Relaxed structures from a DFT study of the gas-phase reaction Mo(cyclo[CH2CHCHCHCHCHCH])(CO)2 + Si(OH)(NH2)3 → MoH(cyclo[CH2CHCHCHCHCHCH])(OSi(NH2)3)(CO)2; second reactant: a molecular model of a silanol on nitride, surface modeled: silicon nitride

They can include metastable forms and fragments. Learned potentials proposed many of the starting structures.

A free molecule (9 C, 15 H, 1 Mo, 3 N, 3 O and 1 Si atoms, singlet), relaxed in ωB97X-D3(BJ):
32
pbc="F F F"
Mo -0.929 -0.192 0.485
C 0.794 1.4 0.525
H 1.689 1.376 -0.101
C -0.341 1.996 -0.133
H -0.129 2.326 -1.152
C -1.684 2.038 0.261
H -2.394 2.361 -0.507
C -2.18 1.446 1.442
H -3.267 1.376 1.521
C -1.387 1.444 2.737
H -2.04 1.101 3.551
H -1.017 2.45 3.003
C -0.256 0.445 2.564
H -0.096 -0.276 3.369
C 0.858 0.709 1.743
H 1.789 0.164 1.926
C -2.581 -0.91 -0.46
O -3.505 -1.329 -0.977
C -0.3 -2.084 0.864
O 0.027 -3.15 1.096
H -1.96 -0.922 1.63
N 2.024 0.51 -2.496
H 2.936 0.449 -2.927
H 1.423 1.09 -3.065
Si 1.315 -0.972 -1.909
N 1.108 -2.292 -2.998
H 1.875 -2.638 -3.553
H 0.226 -2.387 -3.477
N 2.51 -1.527 -0.803
H 2.561 -2.488 -0.511
H 3.088 -0.913 -0.256
O -0.156 -0.6 -1.39

The reactants' complex (9 C, 15 H, 1 Mo, 3 N, 3 O and 1 Si atoms, singlet), relaxed in ωB97X-D3(BJ):
32
pbc="F F F"
Mo -0.741 -0.163 0.67
C -1.335 1.985 0.161
H -2.004 2.316 -0.64
C 0.028 1.828 -0.22
H 0.265 2.078 -1.256
C 1.11 1.317 0.576
H 1.997 1.06 -0.012
C 1.102 0.919 1.899
H 2.004 0.419 2.262
C 0.094 1.392 2.926
H 0.303 0.891 3.881
H 0.189 2.48 3.104
C -1.308 1.015 2.477
H -1.978 0.642 3.258
C -1.964 1.613 1.377
H -3.058 1.617 1.361
C -2.314 -0.933 -0.165
O -3.25 -1.422 -0.654
C -1.035 -1.624 1.983
O -1.258 -2.408 2.799
N 1.369 -2.573 -3.017
H 1.642 -2.534 -3.989
H 0.855 -3.424 -2.837
Si 0.912 -1.115 -2.25
N 0.704 -1.508 -0.528
H 1.602 -1.488 -0.053
H 0.332 -2.443 -0.396
N 2.175 0.005 -2.468
H 3.13 -0.28 -2.609
H 1.992 0.94 -2.791
O -0.484 -0.452 -2.777
H -1.076 -0.149 -2.072
